Relaxed structures: Fm-3m Ag(100) on P-6m2 NbN(10-12)

2 cells of Ag(100) on 1 of NbN(10-12), with [011] along [1-210]; the film is strained by +2.1% and +1.5% in the plane and −2.5% along its normal. The learned potential PET-MAD placed the film on the substrate, for up to three pairs of terminations. DFT then relaxed up to 6 Å on each side of the interface, with the rest of the substrate held and the rest of the film rigid, and the same atoms of each slab alone.

The interface (12 Ag, 10 N and 10 Nb atoms), relaxed in r2SCAN+rVV10:
32
Lattice="2.9481 0 0 0 5.8588 0 0 0 38.4" pbc="T T F"
N 0.001 4.335 7.324
Nb 1.478 3.319 8.054
N 1.476 1.232 8.548
Nb 0.004 5.672 9.151
N 0.003 3.436 9.78
Nb 1.476 1.98 10.548
N 1.475 5.666 10.908
Nb 0.001 4.237 11.763
N 0 2.031 12.218
Nb 1.474 0.592 13.027
N 1.474 4.263 13.444
Nb 0 2.829 14.268
N 0 0.626 14.698
Nb 1.474 5.04 15.546
N 1.474 2.889 15.938
Nb 0 1.431 16.748
N 0 5.1 17.237
Nb 1.474 3.629 18.104
N 1.475 1.508 18.304
Nb 0.001 0.141 19.215
Ag 1.476 4.359 21.129
Ag 1.476 1.566 21.286
Ag 0.003 0.031 23.15
Ag 0.002 3.01 23.234
Ag 1.477 1.517 25.187
Ag 1.477 4.477 25.193
Ag 0.003 0.07 27.18
Ag 0.003 2.999 27.18
Ag 1.474 1.532 29.18
Ag 1.474 4.462 29.18
Ag 2.947 0.07 31.132
Ag 2.947 2.999 31.132

The slab of P-6m2 NbN(10-12) alone (10 N and 10 Nb atoms), relaxed in r2SCAN+rVV10:
20
Lattice="2.9481 0 0 0 5.8588 0 0 0 25.6" pbc="T T F"
N 0.001 4.335 6.872
Nb 1.478 3.319 7.603
N 1.476 1.232 8.096
Nb 0.004 5.672 8.699
N 0.003 3.436 9.328
Nb 1.476 1.98 10.097
N 1.475 5.666 10.457
Nb 0.001 4.237 11.311
N 0 2.031 11.766
Nb 1.474 0.592 12.575
N 1.474 4.263 12.992
Nb 0 2.822 13.821
N 0 0.624 14.245
Nb 1.474 5.035 15.086
N 1.474 2.881 15.498
Nb 0 1.422 16.316
N 0 5.096 16.765
Nb 1.474 3.631 17.631
N 1.474 1.456 17.901
Nb 0 0.022 18.731

The strained slab of Fm-3m Ag(100) alone (12 Ag atoms), relaxed in r2SCAN+rVV10:
12
Lattice="2.9481 0 0 0 5.8588 0 0 0 23.04" pbc="T T F"
Ag 1.477 1.572 6.573
Ag 1.477 4.502 6.573
Ag 0.004 0.106 8.525
Ag 0.004 3.035 8.525
Ag 1.479 1.57 10.525
Ag 1.479 4.5 10.525
Ag 0.006 0.106 12.515
Ag 0.006 3.035 12.515
Ag 1.478 1.569 14.515
Ag 1.478 4.498 14.515
Ag 0.003 0.106 16.467
Ag 0.003 3.036 16.467

The interface (12 Ag, 10 N and 10 Nb atoms), relaxed in r2SCAN+rVV10:
32
Lattice="2.9481 0 0 0 5.8588 0 0 0 38.4" pbc="T T F"
Nb 1.474 3.188 7.537
N 1.482 1.202 7.998
Nb 0.006 5.653 8.644
N 0.001 3.451 9.174
Nb 1.477 1.998 9.994
N 1.476 5.657 10.385
Nb 0.002 4.234 11.219
N 0.001 2.033 11.668
Nb 1.476 0.583 12.488
N 1.474 4.263 12.906
Nb 0 2.817 13.741
N 0.001 0.63 14.15
Nb 1.475 5.034 14.995
N 1.474 2.87 15.403
Nb 0.001 1.41 16.227
N 0.001 5.092 16.638
Nb 1.475 3.647 17.551
N 1.475 1.446 17.777
Nb 0.001 0.106 18.761
N 0.001 4.029 19.02
Ag 1.481 4.005 20.93
Ag 1.477 1.111 21.062
Ag 0.006 2.582 22.975
Ag 0.006 5.456 22.962
Ag 1.481 1.085 24.957
Ag 1.48 4.023 24.979
Ag 0.007 2.554 26.957
Ag 0.007 5.483 26.957
Ag 1.478 1.087 28.958
Ag 1.478 4.016 28.958
Ag 0.003 2.554 30.91
Ag 0.003 5.483 30.91

The slab of P-6m2 NbN(10-12) alone (10 N and 10 Nb atoms), relaxed in r2SCAN+rVV10:
20
Lattice="2.9481 0 0 0 5.8588 0 0 0 25.6" pbc="T T F"
Nb 1.474 3.188 7.056
N 1.482 1.202 7.517
Nb 0.006 5.653 8.162
N 0.001 3.451 8.693
Nb 1.477 1.998 9.512
N 1.476 5.657 9.904
Nb 0.002 4.234 10.737
N 0.001 2.033 11.187
Nb 1.476 0.583 12.007
N 1.474 4.263 12.425
Nb 0 2.817 13.259
N 0.001 0.625 13.666
Nb 1.474 5.034 14.519
N 1.474 2.872 14.922
Nb 0 1.416 15.738
N 0 5.094 16.17
Nb 1.474 3.621 17.098
N 1.474 1.431 17.292
Nb 0 0.056 18.225
N 0 4.061 18.546
